Relaxed structures: C2/c CaGa4O7(110) on R-3m NaLuS2(10-14)

2 cells of CaGa4O7(110) on 3 of NaLuS2(10-14), with [1-12] along [3-2-1-1]; the film is strained by +3.9% and +0.8% in the plane and −2.4% along its normal. The learned potential PET-MAD placed the film on the substrate, for up to three pairs of terminations. DFT then relaxed up to 6 Å on each side of the interface, with the rest of the substrate held and the rest of the film rigid, and the same atoms of each slab alone.

The interface (12 Ca, 48 Ga, 21 Lu, 21 Na, 84 O and 42 S atoms), relaxed in r2SCAN+rVV10:
228
Lattice="3.8648 7.9165 0 -7.7297 7.9165 0 0 0 53.76" pbc="T T F"
S -5.793 6.633 7.169
S -1.929 6.633 7.169
S 1.936 6.633 7.169
Na -3.861 4.527 7.286
Na 0.004 4.527 7.286
Na -3.861 12.443 7.286
S -1.93 2.329 7.397
S -5.795 10.246 7.397
S -1.93 10.246 7.397
Lu 0.002 0.44 7.497
Lu -3.863 8.357 7.497
Lu 0.002 8.357 7.497
S 0.001 0.579 10.067
Lu -1.932 2.466 10.07
Na -5.797 6.378 10.05
Na -1.932 6.378 10.05
Na 1.932 6.379 10.05
S -3.863 8.496 10.067
S 0.001 8.496 10.067
Lu -5.797 10.383 10.07
Lu -1.932 10.383 10.07
S -3.864 4.301 10.166
S 0 4.301 10.166
S -3.864 12.217 10.166
S -1.932 2.478 12.765
S -5.797 10.394 12.765
S -1.932 10.394 12.765
Na 0 0.369 12.853
Lu -3.865 4.328 12.853
Lu 0 4.328 12.853
S -5.797 6.177 12.941
S -1.932 6.177 12.941
S 1.932 6.177 12.941
Na -3.865 8.286 12.853
Na 0 8.286 12.853
Lu -3.865 12.244 12.853
S -3.865 4.365 15.529
S 0 4.365 15.529
S -3.865 12.281 15.529
Na -1.932 2.256 15.617
Lu -5.797 6.214 15.617
Lu -1.932 6.214 15.617
Lu 1.932 6.214 15.617
Na -5.797 10.173 15.617
Na -1.932 10.173 15.617
S 0 0.148 15.706
S -3.865 8.064 15.706
S 0 8.064 15.706
S -5.797 6.252 18.294
S -1.932 6.252 18.294
S 1.932 6.252 18.294
Lu 0 0.185 18.382
Na -3.865 4.143 18.382
Na 0 4.143 18.382
Lu -3.865 8.101 18.382
Lu 0 8.101 18.382
Na -3.865 12.059 18.382
S -1.932 2.034 18.47
S -5.797 9.951 18.47
S -1.932 9.951 18.47
S -0.019 0.21 21.005
Lu -1.976 2.078 21.122
S 0.018 3.894 21.076
Na -1.945 6.036 21.085
S -3.838 8.114 21.085
S -0.004 8.146 21.054
Lu -5.744 9.927 21.126
Na -5.823 5.99 21.203
Na 1.978 5.98 21.155
Lu -1.939 10.029 21.231
S -0.002 11.847 21.348
S -3.884 11.773 21.386
Lu 0.058 3.933 23.579
Na 3.66 7.797 23.673
S -1.833 2.146 23.797
Na 0.256 8.005 23.803
S -5.956 9.855 23.792
S -1.774 5.775 23.894
S 1.87 5.666 24.023
S -1.9 10.045 23.985
Na -3.777 7.902 24.134
S -1.982 13.647 24.132
Lu -3.788 3.893 24.209
Lu -4.101 11.665 24.331
Ga -1.076 6.58 25.912
O 3.596 7.683 25.898
Ga -6.489 6.668 26.061
O -2.5 7.689 26.099
O -4.827 11.249 26.247
O 0.261 11.501 26.23
O 0.289 7.8 26.254
O -5.409 7.932 26.843
Ca -6.824 9.695 26.823
Ga 2.038 7.576 26.879
Ca -1.193 9.664 26.901
O -1.058 5.146 27.089
O -2.913 13.195 27.239
Ga -3.723 7.603 27.44
Ga -2.762 4.41 27.604
Ga -4.594 12.405 27.607
O 1.875 5.892 27.795
O 2.606 9.049 27.859
O -3.856 5.863 28.137
O -2.909 8.959 28.331
Ga 0.246 5.146 28.45
O 0.754 3.381 28.59
Ga -1.676 13.04 28.62
O -1.259 11.263 28.701
O -2.226 3.737 29.22
O -4.177 11.754 29.277
Ga -1.787 1.965 29.356
Ga -3.683 10.022 29.539
O -0.401 6.092 29.859
O -5.355 9.229 29.94
O 0.407 9.159 29.892
O -2.357 14.041 29.96
Ga 1.126 2.68 30.256
Ga -0.789 10.541 30.316
O -0.513 1.881 30.734
Ga -5.43 7.539 30.781
Ga 0.36 7.487 30.765
O -2.458 9.943 30.952
Ca -2.298 5.247 31.079
Ca -4.23 13.164 31.079
O -3.686 7.156 31.244
O 2.111 7.156 31.244
O 1.713 3.8 31.551
O -0.219 11.716 31.551
Ga -2.541 8.414 32.008
Ga 3.256 8.414 32.008
O -6.595 7.823 32.189
O -0.798 7.823 32.189
O -0.921 4.787 32.912
O -2.853 12.703 32.912
Ga 0.823 4.197 33.094
Ga -1.109 12.113 33.094
O -3.431 8.811 33.551
O 2.366 8.811 33.551
O -3.829 5.454 33.858
O 1.968 5.454 33.858
Ca -5.217 7.363 34.022
Ca 0.58 7.363 34.022
O 0.729 2.769 34.313
Ga -2.081 5.083 34.341
O -1.203 10.686 34.313
Ga -4.013 13 34.341
Ga -0.929 2.028 34.84
Ga -2.862 9.945 34.84
O -2.162 3.405 35.212
O -1.254 6.473 35.195
O -4.094 11.321 35.212
O -3.186 14.389 35.195
Ga -5.764 10.58 35.727
Ga 0.033 10.58 35.727
O -5.28 8.809 35.867
O 0.517 8.809 35.867
O -0.437 1.292 36.455
O -2.369 9.209 36.455
Ga -1.885 7.438 36.594
Ga -3.817 15.354 36.594
O 1.334 3.628 37.126
O -3.555 6.696 37.11
O 2.243 6.696 37.11
O -0.599 11.545 37.126
Ga -4.788 8.073 37.482
Ga 1.01 8.073 37.482
Ga -3.636 5.018 37.98
Ga 2.161 5.018 37.98
O -6.446 7.332 38.008
O -0.649 7.332 38.008
Ca -0.499 2.738 38.299
Ca -2.432 10.655 38.299
O -1.888 4.647 38.464
O -3.82 12.563 38.464
O -4.218 9.207 38.77
O 1.579 9.207 38.77
Ga -0.743 5.905 39.227
Ga -2.675 13.821 39.227
O -4.797 5.314 39.409
O 1 5.314 39.409
O 0.877 2.277 40.132
O -1.055 10.194 40.132
Ga -5.108 9.604 40.314
Ga 0.689 9.604 40.314
O -1.633 6.302 40.771
O -3.566 14.219 40.771
O -2.031 2.945 41.078
O -3.964 10.862 41.078
Ca -3.419 4.854 41.242
Ca -5.352 12.771 41.242
O -5.202 8.177 41.533
O 0.595 8.177 41.533
Ga -0.283 2.574 41.561
Ga -2.215 10.491 41.561
Ga -6.867 7.454 42.037
Ga -1.069 7.454 42.037
O -0.371 0.894 42.416
O 0.532 3.94 42.449
O -2.304 8.811 42.416
O -1.401 11.857 42.449
Ga -3.97 8.042 42.95
Ga 1.827 8.042 42.95
O -3.451 6.289 43.084
O 2.347 6.289 43.084
O -6.317 6.719 43.62
O -0.52 6.719 43.62
Ga -0.159 4.945 43.784
Ga -2.092 12.862 43.784
O -4.601 9.026 44.327
O 1.196 9.026 44.327
O -1.781 4.187 44.409
O -3.713 12.104 44.409
Ga -2.94 5.703 44.776
Ga -4.872 13.62 44.776
Ga -1.86 2.474 45.238
O -4.683 4.898 45.205
O 1.114 4.898 45.205
Ga -3.793 10.39 45.238
Ca -6.495 8.085 45.513
Ca -0.698 8.085 45.513
O -0.122 2.127 45.724
O -2.054 10.043 45.724
Ga 1.179 3.302 46.014
O -2.334 6.806 45.978
Ga -0.753 11.218 46.014
O -4.266 14.723 45.978
O -5.058 10.49 46.579
O 0.74 10.49 46.579

The strained slab of C2/c CaGa4O7(110) alone (12 Ca, 48 Ga and 84 O atoms), relaxed in r2SCAN+rVV10:
144
Lattice="3.8648 7.9165 0 -7.7297 7.9165 0 0 0 34.56" pbc="T T F"
O -2.574 7.524 6.877
O 3.223 7.523 6.877
Ga -1.09 6.798 7.46
O -5.311 11.199 7.473
O 0.486 11.199 7.473
Ga -3.022 14.714 7.46
O -5.579 7.967 7.722
O 0.219 7.967 7.722
Ca 0.791 1.999 7.936
Ca -1.142 9.916 7.936
O -1.025 5.189 8.237
Ga -3.843 7.619 8.218
Ga 1.954 7.619 8.217
O -2.958 13.105 8.237
Ga -2.768 4.386 8.671
Ga -4.7 12.303 8.671
O -3.93 5.899 9.035
O 1.867 5.899 9.035
O -3.029 8.972 9.139
O 2.768 8.971 9.139
Ga 0.244 5.139 9.661
Ga -1.688 13.056 9.661
O 0.596 3.364 9.824
O -1.336 11.281 9.824
O -2.255 3.804 10.359
O -4.188 11.721 10.359
Ga -1.74 2.052 10.502
Ga -3.672 9.969 10.502
O -0.447 6.162 10.98
O -5.342 9.2 11.016
O 0.455 9.2 11.016
O -2.379 14.079 10.98
Ga 1.148 2.629 11.408
Ga -0.785 10.546 11.408
O -0.516 1.913 11.925
Ga -5.425 7.526 11.879
Ga 0.372 7.526 11.879
O -2.448 9.83 11.925
Ca -2.296 5.235 12.191
Ca -4.229 13.152 12.191
O -3.685 7.144 12.356
O 2.112 7.144 12.356
O 1.714 3.787 12.662
O -0.218 11.704 12.662
Ga -2.54 8.402 13.119
Ga 3.257 8.402 13.119
O -6.594 7.81 13.301
O -0.797 7.81 13.301
O -0.919 4.774 14.023
O -2.852 12.691 14.023
Ga 0.824 4.184 14.205
Ga -1.108 12.101 14.205
O -3.43 8.799 14.662
O 2.367 8.799 14.662
O -3.828 5.442 14.969
O 1.969 5.442 14.969
Ca -5.216 7.351 15.133
Ca 0.581 7.351 15.133
O 0.73 2.757 15.425
O -1.202 10.674 15.425
Ga -2.08 5.071 15.452
Ga -4.012 12.988 15.452
Ga -0.928 2.016 15.951
Ga -2.861 9.932 15.951
O -2.161 3.392 16.323
O -1.253 6.461 16.306
O -4.093 11.309 16.323
O -3.185 14.377 16.306
Ga -5.763 10.568 16.838
Ga 0.034 10.568 16.838
O -5.279 8.797 16.978
O 0.519 8.797 16.978
O -0.435 1.28 17.566
O -2.368 9.197 17.566
Ga -1.884 7.425 17.705
Ga -3.816 15.342 17.705
O 1.335 3.616 18.238
O -3.554 6.684 18.221
O 2.244 6.684 18.221
O -0.597 11.533 18.238
Ga -4.787 8.061 18.593
Ga 1.011 8.061 18.593
Ga -3.635 5.006 19.092
Ga 2.162 5.006 19.092
O -6.445 7.32 19.119
O -0.648 7.32 19.119
Ca -0.498 2.726 19.41
Ca -2.43 10.643 19.41
O -1.887 4.635 19.575
O -3.819 12.551 19.575
O -4.217 9.195 19.882
O 1.58 9.195 19.882
Ga -0.742 5.893 20.339
Ga -2.674 13.809 20.339
O -4.796 5.301 20.521
O 1.001 5.301 20.521
O 0.879 2.265 21.243
O -1.054 10.182 21.243
Ga -5.107 9.592 21.425
Ga 0.69 9.592 21.425
O -1.632 6.29 21.882
O -3.564 14.207 21.882
O -2.03 2.933 22.189
O -3.962 10.849 22.189
Ca -3.418 4.842 22.353
Ca -5.35 12.759 22.353
O -5.201 8.165 22.645
O 0.596 8.165 22.645
Ga -0.281 2.562 22.672
Ga -2.214 10.479 22.672
Ga -6.865 7.441 23.148
Ga -1.068 7.441 23.148
O -0.37 0.882 23.527
O -2.302 8.799 23.527
O 0.533 3.928 23.561
O -1.399 11.844 23.561
Ga -3.969 8.03 24.061
Ga 1.828 8.03 24.061
O -3.449 6.277 24.195
O 2.348 6.277 24.195
O -6.316 6.707 24.731
O -0.518 6.707 24.731
Ga -0.158 4.933 24.895
Ga -2.09 12.85 24.895
O -4.6 9.014 25.439
O 1.197 9.014 25.439
O -1.779 4.175 25.52
O -3.712 12.092 25.52
Ga -2.939 5.691 25.887
Ga -4.871 13.607 25.887
Ga -1.859 2.462 26.349
O -4.682 4.886 26.317
O 1.115 4.886 26.317
Ga -3.791 10.378 26.349
Ca -6.494 8.073 26.624
Ca -0.696 8.073 26.624
O -0.12 2.115 26.835
O -2.053 10.031 26.835
Ga 1.181 3.289 27.125
O -2.333 6.794 27.089
Ga -0.752 11.206 27.125
O -4.265 14.711 27.089
O -5.057 10.478 27.691
O 0.741 10.478 27.691
